Relaxed structures from a DFT study of SiH4 adsorbed on AlN(10-10), with one NH2 on each top Al and one H on each top N

They can include metastable forms and reference structures, such as a clean host or a free molecule. Learned potentials proposed many of the starting structures, and made any amorphous part.

A slab (Al48H40N60Si), relaxed in r2SCAN+rVV10 with the first 72 atoms held:
149
Lattice="10.556 0 0 -4.6852 8.7729 0 0 0 31" pbc="T T F"
H 1.182 0.505 5
H 3.92 1.971 5
H 6.657 3.428 5
H -1.161 4.895 5
H 1.577 6.352 5
H 4.315 7.818 5
H 2.739 0.37 5.476
H 5.476 1.83 5.475
H 8.215 3.294 5.476
H 0.396 4.754 5.475
H 3.135 6.218 5.476
H 5.872 7.679 5.476
N 1.778 0.233 5.77
N 4.515 1.695 5.77
N 7.253 3.156 5.771
N -0.566 4.62 5.77
N 2.173 6.081 5.771
N 4.91 7.544 5.77
H 8.093 1.277 6.665
H 0.274 2.738 6.665
H 3.012 4.201 6.665
H 5.75 5.662 6.665
H -2.068 7.125 6.665
H 0.67 8.586 6.665
Al 1.391 0.721 7.49
Al 4.128 2.183 7.49
Al 6.866 3.645 7.49
Al -0.952 5.107 7.49
Al 1.786 6.569 7.49
Al 4.524 8.031 7.49
N 8.298 0.921 7.607
N 0.48 2.384 7.607
N 3.218 3.846 7.607
N 5.955 5.308 7.607
N -1.863 6.77 7.607
N 0.875 8.232 7.607
N 3.023 0.95 8.423
N 5.761 2.412 8.423
N -2.057 3.875 8.423
N 0.681 5.337 8.423
N 3.418 6.799 8.423
N -4.4 8.261 8.423
Al 6.633 0.752 8.457
Al 9.371 2.214 8.457
Al 1.553 3.676 8.457
Al 4.29 5.138 8.457
Al 7.028 6.6 8.457
Al -0.79 8.062 8.457
Al 0.003 0.001 10.213
N 6.924 0.212 10.232
Al 2.741 1.463 10.213
N -0.894 1.674 10.232
Al 5.479 2.925 10.213
N 1.843 3.136 10.232
Al -2.339 4.387 10.213
N 4.581 4.598 10.232
Al 0.398 5.849 10.213
N -3.237 6.06 10.232
Al 3.136 7.311 10.213
N -0.499 7.522 10.232
Al 5.278 0.001 11.131
N 1.648 0.213 11.116
Al 8.016 1.463 11.131
N 4.386 1.676 11.116
Al 0.198 2.925 11.131
N 7.124 3.138 11.116
Al 2.936 4.387 11.131
N -0.695 4.6 11.116
Al 5.673 5.849 11.131
N 2.043 6.062 11.116
Al -2.145 7.311 11.131
N 4.781 7.524 11.116
Al 1.369 0.731 12.905
N 8.295 0.944 12.92
Al 4.108 2.195 12.905
N 0.477 2.406 12.92
Al 6.845 3.656 12.906
N 3.214 3.869 12.92
Al -0.974 5.118 12.906
N 5.952 5.33 12.92
Al 1.764 6.58 12.906
N -1.866 6.793 12.92
Al 4.501 8.042 12.905
N 0.872 8.255 12.919
Al 6.65 0.732 13.822
N 3.016 0.944 13.801
Al -1.169 2.194 13.822
N 5.753 2.406 13.806
Al 1.569 3.657 13.823
N -2.065 3.867 13.807
Al 4.307 5.118 13.823
N 0.671 5.33 13.807
Al -3.511 6.579 13.822
N 3.409 6.791 13.805
Al -0.773 8.043 13.822
N 6.147 8.252 13.801
Al 10.541 0.021 15.574
N 6.93 0.219 15.611
Al 2.722 1.486 15.574
N -0.889 1.68 15.611
Al 5.462 2.946 15.581
N 1.85 3.147 15.612
Al 8.202 4.404 15.585
N 4.59 4.606 15.614
Al 0.381 5.868 15.583
N -3.227 6.064 15.613
Al 3.118 7.332 15.579
N -0.49 7.529 15.611
N 1.65 0.19 16.41
N 4.385 1.655 16.426
N 7.127 3.113 16.434
N -0.688 4.573 16.439
N 2.045 6.042 16.433
N 4.784 7.501 16.426
Al 8.035 1.45 16.545
Al 0.22 2.905 16.548
Al 2.957 4.379 16.546
Al 5.695 5.838 16.546
Al -2.128 7.307 16.535
Al 0.611 8.766 16.543
H 1.443 0.561 17.348
H 4.179 2.005 17.369
H 6.921 3.473 17.375
H -0.891 4.928 17.381
H 1.842 6.392 17.377
H 4.578 7.85 17.37
N 0.648 2.36 18.241
N 8.413 0.948 18.264
N 3.331 3.897 18.27
N 6.085 5.355 18.266
N -1.752 6.86 18.272
N 0.989 8.297 18.269
H 9.378 1.024 18.561
H 1.594 2.561 18.552
H 4.294 4.016 18.569
H 7.041 5.508 18.57
H -0.797 7.064 18.552
H 1.957 8.41 18.554
H 7.835 1.253 19.036
H 0.031 2.473 19.031
H 2.737 4.186 19.036
H 5.478 5.607 19.035
H -2.36 7.185 19.014
H 0.412 8.608 19.039
H -1.688 4.017 19.56
H 0.392 5.3 19.644
Si -0.738 4.751 20.43
H -1.438 5.836 21.155
H -0.191 3.789 21.426

A slab (Al48H40N60Si), relaxed in r2SCAN+rVV10 with the first 72 atoms held:
149
Lattice="10.556 0 0 -4.6852 8.7729 0 0 0 31" pbc="T T F"
H 1.182 0.505 5
H 3.92 1.971 5
H 6.657 3.428 5
H -1.161 4.895 5
H 1.577 6.352 5
H 4.315 7.818 5
H 2.739 0.37 5.476
H 5.476 1.83 5.475
H 8.215 3.294 5.476
H 0.396 4.754 5.475
H 3.135 6.218 5.476
H 5.872 7.679 5.476
N 1.778 0.233 5.77
N 4.515 1.695 5.77
N 7.253 3.156 5.771
N -0.566 4.62 5.77
N 2.173 6.081 5.771
N 4.91 7.544 5.77
H 8.093 1.277 6.665
H 0.274 2.738 6.665
H 3.012 4.201 6.665
H 5.75 5.662 6.665
H -2.068 7.125 6.665
H 0.67 8.586 6.665
Al 1.391 0.721 7.49
Al 4.128 2.183 7.49
Al 6.866 3.645 7.49
Al -0.952 5.107 7.49
Al 1.786 6.569 7.49
Al 4.524 8.031 7.49
N 8.298 0.921 7.607
N 0.48 2.384 7.607
N 3.218 3.846 7.607
N 5.955 5.308 7.607
N -1.863 6.77 7.607
N 0.875 8.232 7.607
N 3.023 0.95 8.423
N 5.761 2.412 8.423
N -2.057 3.875 8.423
N 0.681 5.337 8.423
N 3.418 6.799 8.423
N -4.4 8.261 8.423
Al 6.633 0.752 8.457
Al 9.371 2.214 8.457
Al 1.553 3.676 8.457
Al 4.29 5.138 8.457
Al 7.028 6.6 8.457
Al -0.79 8.062 8.457
Al 0.003 0.001 10.213
N 6.924 0.212 10.232
Al 2.741 1.463 10.213
N -0.894 1.674 10.232
Al 5.479 2.925 10.213
N 1.843 3.136 10.232
Al -2.339 4.387 10.213
N 4.581 4.598 10.232
Al 0.398 5.849 10.213
N -3.237 6.06 10.232
Al 3.136 7.311 10.213
N -0.499 7.522 10.232
Al 5.278 0.001 11.131
N 1.648 0.213 11.116
Al 8.016 1.463 11.131
N 4.386 1.676 11.116
Al 0.198 2.925 11.131
N 7.124 3.138 11.116
Al 2.936 4.387 11.131
N -0.695 4.6 11.116
Al 5.673 5.849 11.131
N 2.043 6.062 11.116
Al -2.145 7.311 11.131
N 4.781 7.524 11.116
Al 1.369 0.731 12.906
N 8.295 0.944 12.92
Al 4.106 2.193 12.905
N 0.477 2.406 12.919
Al 6.845 3.656 12.905
N 3.214 3.869 12.92
Al -0.973 5.119 12.905
N 5.952 5.331 12.92
Al 1.765 6.581 12.907
N -1.866 6.793 12.92
Al 4.502 8.042 12.906
N 0.872 8.255 12.92
Al 6.65 0.73 13.823
N 3.014 0.942 13.804
Al -1.168 2.194 13.821
N 5.752 2.403 13.801
Al 1.569 3.657 13.822
N -2.064 3.868 13.801
Al 4.307 5.119 13.823
N 0.673 5.33 13.806
Al -3.511 6.581 13.822
N 3.411 6.792 13.808
Al -0.773 8.043 13.823
N -4.409 8.254 13.806
Al 10.542 0.02 15.582
N 6.933 0.216 15.613
Al 2.722 1.484 15.578
N -0.886 1.68 15.611
Al 5.461 2.946 15.574
N 1.849 3.144 15.611
Al 8.198 4.41 15.574
N 4.587 4.606 15.612
Al 0.382 5.87 15.582
N -3.23 6.071 15.612
Al 3.121 7.329 15.585
N -0.49 7.53 15.613
N 1.651 0.193 16.43
N 4.388 1.654 16.424
N 7.126 3.115 16.412
N -0.694 4.579 16.427
N 2.047 6.037 16.436
N 4.788 7.498 16.439
Al 8.033 1.458 16.537
Al 0.216 2.916 16.544
Al 2.955 4.374 16.546
Al 5.697 5.83 16.549
Al -2.124 7.303 16.544
Al 0.613 8.764 16.545
H 6.917 3.489 17.348
H 1.446 0.543 17.375
H 4.181 2 17.369
H -0.902 4.93 17.371
H 1.843 6.397 17.377
H 4.587 7.848 17.383
N 6.126 5.285 18.241
N 8.404 1.007 18.275
N 0.597 2.438 18.267
N 3.331 3.871 18.265
N -1.751 6.82 18.268
N 0.995 8.285 18.267
H 9.363 1.188 18.558
H 1.563 2.564 18.553
H 4.298 3.944 18.56
H 7.074 5.478 18.551
H -0.791 6.947 18.572
H 1.95 8.443 18.572
H 7.802 1.347 19.014
H 0.015 2.735 19.039
H 2.757 4.182 19.037
H 5.511 5.392 19.035
H -2.35 7.105 19.032
H 0.387 8.54 19.033
H 3.641 6.873 19.385
H 5.656 8.165 19.876
Si 4.433 7.548 20.44
H 3.61 8.562 21.139
H 4.846 6.515 21.429

A slab (Al48H40N60Si), relaxed in r2SCAN+rVV10 with the first 72 atoms held:
149
Lattice="10.556 0 0 -4.6852 8.7729 0 0 0 31" pbc="T T F"
H 1.182 0.505 5
H 3.92 1.971 5
H 6.657 3.428 5
H -1.161 4.895 5
H 1.577 6.352 5
H 4.315 7.818 5
H 2.739 0.37 5.476
H 5.476 1.83 5.475
H 8.215 3.294 5.476
H 0.396 4.754 5.475
H 3.135 6.218 5.476
H 5.872 7.679 5.476
N 1.778 0.233 5.77
N 4.515 1.695 5.77
N 7.253 3.156 5.771
N -0.566 4.62 5.77
N 2.173 6.081 5.771
N 4.91 7.544 5.77
H 8.093 1.277 6.665
H 0.274 2.738 6.665
H 3.012 4.201 6.665
H 5.75 5.662 6.665
H -2.068 7.125 6.665
H 0.67 8.586 6.665
Al 1.391 0.721 7.49
Al 4.128 2.183 7.49
Al 6.866 3.645 7.49
Al -0.952 5.107 7.49
Al 1.786 6.569 7.49
Al 4.524 8.031 7.49
N 8.298 0.921 7.607
N 0.48 2.384 7.607
N 3.218 3.846 7.607
N 5.955 5.308 7.607
N -1.863 6.77 7.607
N 0.875 8.232 7.607
N 3.023 0.95 8.423
N 5.761 2.412 8.423
N -2.057 3.875 8.423
N 0.681 5.337 8.423
N 3.418 6.799 8.423
N -4.4 8.261 8.423
Al 6.633 0.752 8.457
Al 9.371 2.214 8.457
Al 1.553 3.676 8.457
Al 4.29 5.138 8.457
Al 7.028 6.6 8.457
Al -0.79 8.062 8.457
Al 0.003 0.001 10.213
N 6.924 0.212 10.232
Al 2.741 1.463 10.213
N -0.894 1.674 10.232
Al 5.479 2.925 10.213
N 1.843 3.136 10.232
Al -2.339 4.387 10.213
N 4.581 4.598 10.232
Al 0.398 5.849 10.213
N -3.237 6.06 10.232
Al 3.136 7.311 10.213
N -0.499 7.522 10.232
Al 5.278 0.001 11.131
N 1.648 0.213 11.116
Al 8.016 1.463 11.131
N 4.386 1.676 11.116
Al 0.198 2.925 11.131
N 7.124 3.138 11.116
Al 2.936 4.387 11.131
N -0.695 4.6 11.116
Al 5.673 5.849 11.131
N 2.043 6.062 11.116
Al -2.145 7.311 11.131
N 4.781 7.524 11.116
Al 1.37 0.732 12.906
N 8.295 0.945 12.92
Al 4.107 2.194 12.907
N 0.477 2.406 12.92
Al 6.844 3.656 12.906
N 3.215 3.868 12.92
Al -0.974 5.117 12.905
N 5.953 5.331 12.919
Al 1.764 6.58 12.905
N -1.866 6.793 12.92
Al 4.503 8.043 12.905
N 0.872 8.255 12.92
Al 6.649 0.733 13.823
N 3.016 0.943 13.807
Al -1.168 2.194 13.823
N 5.752 2.405 13.807
Al 1.57 3.655 13.822
N 8.49 3.866 13.805
Al 4.308 5.118 13.822
N 0.671 5.327 13.801
Al -3.511 6.58 13.822
N 3.412 6.792 13.8
Al -0.773 8.043 13.822
N -4.408 8.254 13.805
Al 10.543 0.022 15.58
N 6.931 0.223 15.612
Al 2.727 1.48 15.584
N -0.885 1.682 15.613
Al 5.461 2.944 15.583
N 1.854 3.14 15.613
Al 8.198 4.408 15.58
N 4.59 4.604 15.611
Al 0.38 5.869 15.574
N -3.23 6.068 15.611
Al 3.117 7.334 15.573
N -0.494 7.529 15.611
N 1.651 0.188 16.433
N 4.393 1.648 16.439
N 7.126 3.117 16.433
N -0.691 4.576 16.426
N 2.046 6.039 16.41
N 4.781 7.504 16.425
Al 8.038 1.454 16.545
Al 0.221 2.914 16.546
Al 2.952 4.383 16.535
Al 5.692 5.842 16.542
Al -2.125 7.298 16.545
Al 0.617 8.753 16.548
H 1.837 6.41 17.348
H 1.446 0.549 17.375
H 4.191 2.002 17.382
H 6.922 3.465 17.378
H -0.897 4.924 17.37
H 4.574 7.854 17.369
N 1.044 8.207 18.241
N 8.413 0.972 18.269
N 0.61 2.429 18.265
N 3.328 3.936 18.272
N 6.067 5.373 18.27
N -1.747 6.798 18.264
H 9.376 1.09 18.568
H 1.567 2.582 18.569
H 4.283 4.141 18.552
H 7.034 5.483 18.557
H -0.781 6.874 18.561
H 1.991 8.402 18.553
H 7.819 1.26 19.036
H 0.004 2.68 19.035
H 2.72 4.258 19.014
H 5.489 5.687 19.038
H -2.325 7.1 19.037
H 0.425 8.326 19.029
H 3.424 1.119 19.612
H 5.513 2.39 19.623
Si 4.407 1.85 20.446
H 3.738 2.941 21.194
H 4.981 0.888 21.426

A slab (Al48H40N60Si), relaxed in r2SCAN+rVV10 with the first 72 atoms held:
149
Lattice="10.556 0 0 -4.6852 8.7729 0 0 0 31" pbc="T T F"
H 1.182 0.505 5
H 3.92 1.971 5
H 6.657 3.428 5
H -1.161 4.895 5
H 1.577 6.352 5
H 4.315 7.818 5
H 2.739 0.37 5.476
H 5.476 1.83 5.475
H 8.215 3.294 5.476
H 0.396 4.754 5.475
H 3.135 6.218 5.476
H 5.872 7.679 5.476
N 1.778 0.233 5.77
N 4.515 1.695 5.77
N 7.253 3.156 5.771
N -0.566 4.62 5.77
N 2.173 6.081 5.771
N 4.91 7.544 5.77
H 8.093 1.277 6.665
H 0.274 2.738 6.665
H 3.012 4.201 6.665
H 5.75 5.662 6.665
H -2.068 7.125 6.665
H 0.67 8.586 6.665
Al 1.391 0.721 7.49
Al 4.128 2.183 7.49
Al 6.866 3.645 7.49
Al -0.952 5.107 7.49
Al 1.786 6.569 7.49
Al 4.524 8.031 7.49
N 8.298 0.921 7.607
N 0.48 2.384 7.607
N 3.218 3.846 7.607
N 5.955 5.308 7.607
N -1.863 6.77 7.607
N 0.875 8.232 7.607
N 3.023 0.95 8.423
N 5.761 2.412 8.423
N -2.057 3.875 8.423
N 0.681 5.337 8.423
N 3.418 6.799 8.423
N -4.4 8.261 8.423
Al 6.633 0.752 8.457
Al 9.371 2.214 8.457
Al 1.553 3.676 8.457
Al 4.29 5.138 8.457
Al 7.028 6.6 8.457
Al -0.79 8.062 8.457
Al 0.003 0.001 10.213
N 6.924 0.212 10.232
Al 2.741 1.463 10.213
N -0.894 1.674 10.232
Al 5.479 2.925 10.213
N 1.843 3.136 10.232
Al -2.339 4.387 10.213
N 4.581 4.598 10.232
Al 0.398 5.849 10.213
N -3.237 6.06 10.232
Al 3.136 7.311 10.213
N -0.499 7.522 10.232
Al 5.278 0.001 11.131
N 1.648 0.213 11.116
Al 8.016 1.463 11.131
N 4.386 1.676 11.116
Al 0.198 2.925 11.131
N 7.124 3.138 11.116
Al 2.936 4.387 11.131
N -0.695 4.6 11.116
Al 5.673 5.849 11.131
N 2.043 6.062 11.116
Al -2.145 7.311 11.131
N 4.781 7.524 11.116
Al 1.368 0.731 12.905
N 8.295 0.944 12.919
Al 4.107 2.193 12.905
N 0.477 2.406 12.92
Al 6.845 3.657 12.905
N 3.215 3.869 12.92
Al -0.973 5.118 12.906
N 5.952 5.331 12.92
Al 1.764 6.58 12.906
N -1.866 6.792 12.92
Al 4.502 8.042 12.906
N 0.872 8.255 12.92
Al 6.651 0.732 13.821
N 3.014 0.941 13.801
Al -1.169 2.194 13.822
N 5.754 2.405 13.801
Al 1.569 3.656 13.822
N -2.065 3.868 13.805
Al 4.307 5.119 13.823
N 0.673 5.33 13.807
Al -3.511 6.58 13.823
N 3.409 6.792 13.807
Al -0.773 8.041 13.822
N 6.147 8.253 13.805
Al 10.541 0.022 15.58
N 6.933 0.218 15.611
Al 2.723 1.483 15.574
N -0.888 1.681 15.611
Al 5.46 2.948 15.574
N 1.849 3.143 15.611
Al 8.2 4.408 15.581
N 4.588 4.609 15.612
Al 0.384 5.866 15.584
N -3.228 6.068 15.614
Al 3.119 7.33 15.583
N -0.489 7.526 15.613
N 1.651 0.19 16.426
N 4.388 1.653 16.411
N 7.123 3.118 16.425
N -0.691 4.575 16.433
N 2.05 6.035 16.438
N 4.783 7.504 16.433
Al 8.034 1.456 16.542
Al 0.217 2.912 16.545
Al 2.958 4.367 16.548
Al 5.695 5.84 16.545
Al -2.122 7.301 16.546
Al 0.61 8.769 16.536
H 4.18 2.022 17.349
H 1.445 0.539 17.37
H 6.916 3.468 17.369
H -0.896 4.934 17.375
H 1.847 6.391 17.381
H 4.579 7.852 17.378
N 3.383 3.822 18.242
N 8.411 0.986 18.269
N 0.595 2.411 18.264
N 6.069 5.358 18.269
N -1.733 6.816 18.266
N 0.988 8.32 18.271
H 9.379 1.098 18.554
H 1.561 2.486 18.561
H 4.329 4.015 18.555
H 7.03 5.48 18.57
H -0.776 6.965 18.569
H 1.943 8.528 18.55
H 7.834 1.299 19.039
H 0.017 2.713 19.037
H 2.763 3.942 19.029
H 5.472 5.642 19.035
H -2.337 7.07 19.036
H 0.38 8.638 19.015
H 1.095 5.511 19.626
H 3.185 6.782 19.606
Si 2.087 6.249 20.445
H 1.426 7.348 21.189
H 2.669 5.297 21.429
